Relaxed structures: I41/amd Sn(101) on P-6m2 WN(0001)

3 cells of Sn(101) on 8 of WN(0001), with [010] along [11-20]; the film is strained by −1.2% and −2.5% in the plane and +2.1% along its normal. The learned potential PET-MAD placed the film on the substrate, for up to three pairs of terminations. DFT then relaxed up to 6 Å on each side of the interface, with the rest of the substrate held and the rest of the film rigid, and the same atoms of each slab alone.

The interface (N32Sn30W32), relaxed in r2SCAN+rVV10:
94
Lattice="-5.6898 0 0 2.8449 -9.855 0 0 0 38.4" pbc="T T F"
N -2.838 -8.208 7.1
N 0.006 -8.208 7.1
N -1.416 -5.744 7.1
N 1.429 -5.744 7.1
N -2.838 -3.28 7.1
N 0.006 -3.28 7.1
N -4.261 -0.817 7.1
N -1.416 -0.817 7.1
W -2.84 -9.851 8.229
W 0.005 -9.851 8.229
W -1.417 -7.387 8.229
W 1.428 -7.387 8.229
W -2.84 -4.923 8.229
W 0.005 -4.923 8.229
W -4.262 -2.46 8.229
W -1.417 -2.46 8.229
N -2.842 -8.21 9.767
N 0.003 -8.21 9.767
N -1.42 -5.746 9.767
N 1.425 -5.746 9.767
N -2.842 -3.283 9.767
N 0.003 -3.283 9.767
N -4.265 -0.819 9.767
N -1.42 -0.819 9.767
W -2.844 -9.853 11.138
W 0.001 -9.853 11.138
W -1.421 -7.389 11.138
W 1.424 -7.389 11.138
W -2.844 -4.925 11.138
W 0.001 -4.925 11.138
W -4.266 -2.462 11.138
W -1.421 -2.462 11.138
N -2.841 -8.206 12.571
N 0.007 -8.206 12.574
N -1.421 -5.746 12.573
N 1.428 -5.746 12.568
N -2.836 -3.281 12.574
N 0.002 -3.28 12.571
N -4.263 -0.815 12.57
N -1.418 -0.817 12.562
W -2.837 -9.849 14.007
W -0.004 -9.845 14.007
W -1.422 -7.404 14.013
W 1.425 -7.401 14.023
W -2.848 -4.919 14.009
W 0.008 -4.919 14.007
W -4.266 -2.467 14.018
W -1.419 -2.474 14.015
N -2.844 -8.207 15.442
N 0.005 -8.21 15.439
N -1.414 -5.758 15.421
N 1.427 -5.764 15.423
N -2.847 -3.276 15.426
N 0.006 -3.277 15.424
N -4.264 -0.828 15.424
N -1.421 -0.824 15.408
W -2.836 -4.918 16.846
W 0.01 -9.851 16.866
W 2.826 -9.851 16.853
W -1.419 -7.359 16.89
W 1.434 -7.388 16.918
W 0.013 -4.932 16.861
W -1.424 -2.477 16.893
W -4.26 -2.447 16.934
Sn -0.016 -3.341 19.242
Sn -4.295 -0.465 19.239
Sn 1.414 -9.351 19.285
Sn -2.821 -6.462 19.285
Sn -0.01 -6.507 19.306
Sn -2.832 -3.341 19.35
Sn -2.995 -1.456 21.869
Sn -2.984 -8.037 21.95
Sn -0.059 -4.761 21.977
Sn -0.132 -8.476 22.785
Sn -2.91 -5.2 22.814
Sn -0.117 -1.894 22.812
Sn 2.695 -9.516 24.791
Sn -0.15 -6.231 24.791
Sn -2.995 -2.946 24.791
Sn -2.995 -6.638 25.6
Sn -0.15 -3.353 25.6
Sn -2.995 -0.068 25.6
Sn -0.15 -7.695 27.594
Sn -2.994 -4.41 27.594
Sn -0.15 -1.125 27.594
Sn -2.994 -8.124 28.555
Sn -0.149 -4.839 28.555
Sn -2.994 -1.554 28.555
Sn -0.157 -8.98 30.41
Sn -3.002 -5.695 30.41
Sn -0.157 -2.41 30.41
Sn 2.687 -9.43 31.331
Sn -0.158 -6.145 31.331
Sn -3.003 -2.86 31.331

The strained slab of I41/amd Sn(101) alone (Sn30), relaxed in r2SCAN+rVV10:
30
Lattice="-5.6898 0 0 2.8449 -9.855 0 0 0 25.6" pbc="T T F"
Sn -2.934 -6.852 6.597
Sn -0.089 -3.567 6.597
Sn -2.934 -0.282 6.597
Sn -0.085 -7.272 7.563
Sn -2.93 -3.987 7.563
Sn -0.085 -0.702 7.563
Sn -2.934 -8.13 9.378
Sn -0.09 -4.845 9.378
Sn -2.934 -1.56 9.378
Sn -0.097 -8.558 10.37
Sn -2.942 -5.273 10.37
Sn -0.097 -1.988 10.37
Sn 2.737 -9.595 12.392
Sn -0.107 -6.31 12.392
Sn -2.952 -3.026 12.392
Sn -2.952 -6.717 13.201
Sn -0.107 -3.432 13.201
Sn -2.952 -0.147 13.201
Sn -0.107 -7.775 15.195
Sn -2.952 -4.49 15.195
Sn -0.107 -1.205 15.195
Sn -2.952 -8.203 16.157
Sn -0.107 -4.918 16.157
Sn -2.951 -1.633 16.157
Sn -0.115 -9.059 18.012
Sn -2.96 -5.774 18.012
Sn -0.115 -2.489 18.012
Sn 2.729 -9.509 18.932
Sn -0.116 -6.224 18.932
Sn -2.961 -2.939 18.932

The interface (N32Sn30W32), relaxed in r2SCAN+rVV10:
94
Lattice="-5.6898 0 0 2.8449 -9.855 0 0 0 38.4" pbc="T T F"
W -2.838 -9.849 7.235
W 0.006 -9.849 7.235
W -1.416 -7.385 7.235
W 1.429 -7.385 7.235
W -2.838 -4.921 7.235
W 0.006 -4.921 7.235
W -4.261 -2.457 7.235
W -1.416 -2.457 7.235
N -2.837 -8.208 8.662
N 0.008 -8.208 8.662
N -1.415 -5.744 8.662
N 1.43 -5.744 8.662
N -2.837 -3.28 8.662
N 0.008 -3.28 8.662
N -4.26 -0.817 8.662
N -1.415 -0.817 8.662
W -2.836 -9.85 10.038
W 0.009 -9.85 10.038
W -1.414 -7.386 10.038
W 1.431 -7.386 10.038
W -2.836 -4.923 10.038
W 0.009 -4.923 10.038
W -4.258 -2.459 10.038
W -1.414 -2.459 10.038
N -2.841 -8.211 11.486
N 0.003 -8.211 11.486
N -1.419 -5.747 11.486
N 1.426 -5.747 11.486
N -2.841 -3.283 11.486
N 0.003 -3.283 11.486
N -4.264 -0.82 11.486
N -1.419 -0.82 11.486
W -1.409 -7.383 12.898
W 1.435 -7.38 12.906
W -2.838 -4.921 12.921
W 0.018 -4.92 12.92
W -4.255 -2.465 12.915
W -1.41 -2.469 12.911
W -5.678 0 12.893
W -2.833 0.001 12.893
N -2.83 -8.207 14.312
N 0.022 -8.207 14.312
N -1.404 -5.737 14.349
N -4.251 -0.825 14.32
N -1.406 -0.827 14.315
N 1.44 -5.752 14.364
N -2.83 -3.283 14.36
N 0.021 -3.283 14.36
W -2.832 -9.847 15.732
W 0.015 -9.846 15.732
W -1.407 -7.397 15.748
W 1.438 -7.41 15.786
W -2.826 -4.931 15.797
W 0.012 -4.93 15.798
W -4.253 -2.455 15.795
W -1.407 -2.458 15.783
N -2.809 -8.233 16.97
N -0.005 -8.233 16.969
N -1.407 -5.771 17.022
N 1.438 -5.765 17.01
N -2.825 -3.273 17.016
N 0.011 -3.271 17.018
N -4.254 -0.775 16.986
N -1.41 -0.791 16.974
Sn -1.428 -9.403 18.879
Sn -1.407 -6.452 19.198
Sn 1.438 -5.981 19.177
Sn -2.83 -3.183 19.229
Sn 0.035 -3.152 19.239
Sn -1.43 -0.409 19.177
Sn 1.405 -8.089 21.572
Sn -1.431 -4.743 21.748
Sn -4.293 -1.46 21.739
Sn -1.446 -8.438 22.517
Sn 1.409 -5.194 22.527
Sn -1.451 -1.841 22.556
Sn 1.391 -9.406 24.521
Sn -1.454 -6.121 24.521
Sn -4.299 -2.836 24.521
Sn -1.454 -9.813 25.331
Sn 1.391 -6.528 25.331
Sn -1.454 -3.243 25.331
Sn -1.454 -7.585 27.325
Sn -4.299 -4.3 27.325
Sn -1.454 -1.015 27.325
Sn 1.391 -8.014 28.286
Sn -1.454 -4.729 28.286
Sn -4.298 -1.444 28.286
Sn -1.462 -8.87 30.141
Sn 1.383 -5.585 30.141
Sn -1.462 -2.3 30.141
Sn 1.382 -9.32 31.061
Sn -1.463 -6.035 31.061
Sn -4.308 -2.75 31.061
